Relaxed surfaces of LaNdIrRhO6 (R3)

Miller indices refer to the conventional cell with roughly a = 5.8 Å, c = 12.8 Å. A slab's termination, or an adsorbate's site, needn't be the most stable one. Unless it was free, the lattice is the bulk crystal's, which may come from another functional.

A (11-20) slab (4 Ir, 4 La, 4 Nd, 24 O and 4 Rh atoms), relaxed in r2SCAN with the first 16 atoms held:
40
Lattice="5.4021 0 0 -0.7975 7.8764 0 0 0 26.7356" pbc="T T F"
O -0.517 5.89 11.398
La 2.478 1.95 11.943
Rh 4.974 3.915 11.943
Nd 2.057 5.871 11.943
Ir 4.575 7.853 11.943
O -0.181 1.948 12.515
O 3.339 4.339 13.128
O 0.852 7.499 13.08
O 0.681 4.367 13.607
O 3.568 7.563 13.719
O 2.583 1.951 14.292
Nd 5.157 1.933 14.837
Ir 2.273 3.915 14.837
La 4.78 5.889 14.837
Rh 1.874 7.853 14.837
O 2.121 5.886 15.409
O 3.675 7.675 8.037
O 0.473 3.963 8.064
O 2.426 1.898 8.46
Nd 5.158 1.871 8.828
La 4.709 5.805 9.042
Rh 2.804 0.009 9.121
Ir 2.144 3.705 9.15
O 2.21 5.796 9.582
O 1.013 0.433 10.242
O 3.921 3.336 10.253
O 3.63 0.137 10.963
O 1.342 3.793 10.962
O 0.901 0.19 15.821
O 3.997 3.7 15.821
O 1.158 3.356 16.454
O 3.701 0.436 16.569
O -0.332 5.948 17.234
Ir 0.117 0.145 17.647
Rh 4.866 3.887 17.64
Nd 2.062 6.1 17.713
La 2.489 2.086 18.007
O 5.143 1.967 18.311
O 3.146 4.253 18.635
O 0.945 7.857 18.793

A (0001) slab (6 Ir, 6 La, 6 Nd, 36 O and 6 Rh atoms), relaxed in r2SCAN with the first 22 atoms held:
60
Lattice="5.7871 0 0 0 10.0236 0 0 0 28.3746" pbc="T T F"
Rh 0 3.341 12.065
Rh 2.894 8.353 12.065
La 2.894 1.671 13.133
La 0 6.682 13.133
O 5.242 1.735 13.216
O 1.664 3.672 13.216
O 4.669 4.617 13.216
O 2.348 6.747 13.216
O 4.557 8.684 13.216
O 1.775 9.628 13.216
Ir 0 0 14.187
Ir 2.894 5.012 14.187
Nd 0 3.341 15.227
Nd 2.894 8.353 15.227
O 4.079 0.326 15.287
O 1.136 1.317 15.287
O 3.466 3.369 15.287
O 1.185 5.338 15.287
O 4.03 6.328 15.287
O 0.572 8.381 15.287
Rh 2.894 1.671 16.31
Rh 0 6.682 16.31
Rh 5.553 0.095 8.359
O 4.139 1.287 8.458
O 5.366 8.173 8.526
La 5.694 3.592 8.92
O 4.496 5.48 8.909
O 2.159 3.33 9.01
O 1.655 6.214 8.951
La 2.875 8.086 9.006
O 1.612 0.149 9.086
Ir 2.808 1.619 9.828
Ir 5.743 6.742 9.876
Nd 2.831 4.946 10.707
O 4.147 2.963 10.769
O 3.957 7.05 10.923
O 3.522 0.012 10.979
O 0.487 5.057 10.997
O 1.123 7.99 11.072
O 1.28 1.944 11.158
Nd 0.056 10.015 11.227
O 4.45 8.055 17.194
La 5.736 0.001 17.255
O 4.628 2.049 17.307
O 2.315 0.022 17.449
O 1.832 2.918 17.48
O 5.347 5.01 17.454
La 2.956 5.066 17.655
O 1.575 7.089 17.668
Ir 0.036 3.253 18.515
Ir 2.977 8.4 18.59
Nd 2.89 1.903 19.344
Nd 0.117 6.396 19.44
O 3.647 6.705 19.403
O 4.136 9.865 19.412
O 4.142 3.754 19.461
O 1.27 4.486 19.515
O 0.488 1.795 19.817
O 1.632 8.681 19.956
Rh 0.219 9.875 20.117

A (10-14) slab (4 Ir, 4 La, 4 Nd, 24 O and 4 Rh atoms), relaxed in r2SCAN with the first 16 atoms held:
40
Lattice="5.7871 0 0 0 7.9167 0 0 0 25.9042" pbc="T T F"
Nd 2.894 0.859 11.542
O 5.215 0.868 11.608
Rh 0 2.85 11.56
La 2.894 4.833 11.566
Ir 0 6.808 11.56
O 0.545 4.823 11.671
O 4.123 3.188 12.71
O 1.708 7.123 12.663
O 1.118 2.391 13.216
O 4.651 6.287 13.195
Ir 2.894 2.578 14.247
Nd 0 4.545 14.229
Rh 2.894 6.536 14.248
La 0 0.602 14.253
O 2.322 4.554 14.295
O 3.439 0.593 14.358
O 4.85 6.916 7.902
O 0.905 3.044 8.007
O 2.642 5.03 8.417
La 5.691 1.112 8.873
Nd 0.112 5.111 8.856
Rh 3.114 6.951 8.87
Ir 2.677 3.206 8.986
O 3.356 1.141 9.148
O 1.196 7.139 9.873
O 4.516 3.556 9.989
O 1.625 2.403 10.481
O 3.962 6.712 10.652
O 1.048 6.623 15.147
O 4.54 2.963 15.286
O 1.622 1.944 15.805
O 4.051 6.224 15.954
O 0.459 4.41 16.666
Rh 5.561 2.316 16.875
La 2.78 4.377 16.937
Ir 0.175 6.468 16.894
Nd 3.008 0.414 16.967
O 5.475 0.412 17.363
O 3.789 2.476 17.832
O 1.896 6.539 17.898

A (01-15) slab (5 Ir, 5 La, 5 Nd, 30 O and 5 Rh atoms), relaxed in r2SCAN with the first 17 atoms held:
50
Lattice="5.7871 0 0 2.8936 9.3697 0 0 0 26.803" pbc="T T F"
O 1.664 3.684 11.529
Ir 2.894 5.319 11.787
O 4.03 6.991 12.171
La 2.894 1.862 12.361
O 5.242 1.958 12.406
O 6.972 6.107 12.62
Rh 5.787 7.77 12.923
O 1.775 0.059 13.371
Nd 5.787 4.3 13.471
O 3.466 4.353 13.512
O 7.451 8.586 13.799
Ir 5.787 0.851 14.058
O 1.136 2.523 14.442
La 2.894 6.764 14.632
O 5.242 6.859 14.677
O 4.079 1.639 14.891
Rh 2.894 3.302 15.193
O 2.735 1.763 7.841
La 0.455 1.424 8.006
O 4.184 5.677 8.328
O 4.911 8.364 8.52
Rh 3.197 7.37 8.726
O 6.366 3.625 8.834
O 7.825 9.131 8.919
Nd 2.96 3.894 9.086
Ir 3.037 0.451 9.402
La 5.69 6.325 9.945
O 2.244 6.199 10.043
O 4.023 2.061 10.101
O 1.275 1.145 10.308
Rh 5.829 2.816 10.644
O 4.682 4.495 11.069
O 6.321 8.699 11.132
Nd 2.831 8.834 11.322
O 1.701 4.949 15.484
Nd 5.834 9.067 15.678
O 3.503 9.36 15.787
O 4.599 4.225 15.964
Ir 5.881 5.848 16.414
O 7.223 7.419 16.63
O 2.33 2.496 17.019
La 5.797 2.461 17.024
O 4.141 6.663 17.111
Rh 3.118 8.41 17.571
Nd 2.993 4.717 17.873
O 6.481 4.743 17.958
Ir 3.251 1.148 18.204
O 4.713 9.34 18.331
O 4.943 0.437 18.524
O 4.178 2.887 18.62

A (2-1-13) slab (5 Ir, 5 La, 5 Nd, 30 O and 5 Rh atoms), relaxed in r2SCAN with the first 17 atoms held:
50
Lattice="5.4021 0 0 2.3023 9.5323 0 0 0 26.993" pbc="T T F"
Nd 2.057 2.426 11.39
Rh 1.874 5.88 12
La 7.082 9.33 12.602
O 4.424 8.808 12.836
O 5.641 4.976 12.876
O 2.984 4.551 13.099
Ir 4.575 3.245 13.196
O 0.852 2.063 13.342
O 1.786 7.192 13.573
O 3.568 1.508 13.665
Nd 4.359 6.688 13.781
Rh 1.874 0.61 14.391
La 1.68 4.06 14.993
O 4.424 3.538 15.227
O 2.541 9.238 15.267
O 5.286 8.813 15.49
Ir 6.877 7.507 15.586
O 5.107 0.182 8.054
La 2.312 0.71 8.064
O 3.486 5.641 8.172
O 6.372 5.56 8.335
O 3.724 2.78 8.441
Ir 2.35 4.186 8.605
O 4.572 8.121 8.816
Nd 2.15 7.512 8.912
O 1.204 2.472 9.061
Rh 4.896 1.549 9.581
La 4.871 5.111 10.018
O 3.248 0.668 10.387
O 1.846 4.512 10.504
O 0.688 0.361 10.764
Ir 4.516 8.505 10.808
O 6.251 7.351 10.909
O 4.573 2.94 11.142
O 3.539 6.751 11.206
O 3.022 6.154 15.662
O 1.832 1.771 15.979
O 5.833 5.805 16.041
Nd 4.255 1.422 16.131
Rh 4.167 5.175 17.017
La 3.84 9.017 17.444
O 6.875 8.345 17.499
O 4.235 6.785 18.245
O 5.449 1.562 18.306
Nd 6.598 6.271 18.282
Ir 1.505 2.877 18.428
O 5.399 4.2 18.472
O 2.729 4.44 18.477
O 2.695 1.323 18.585
Rh 3.943 2.838 18.652
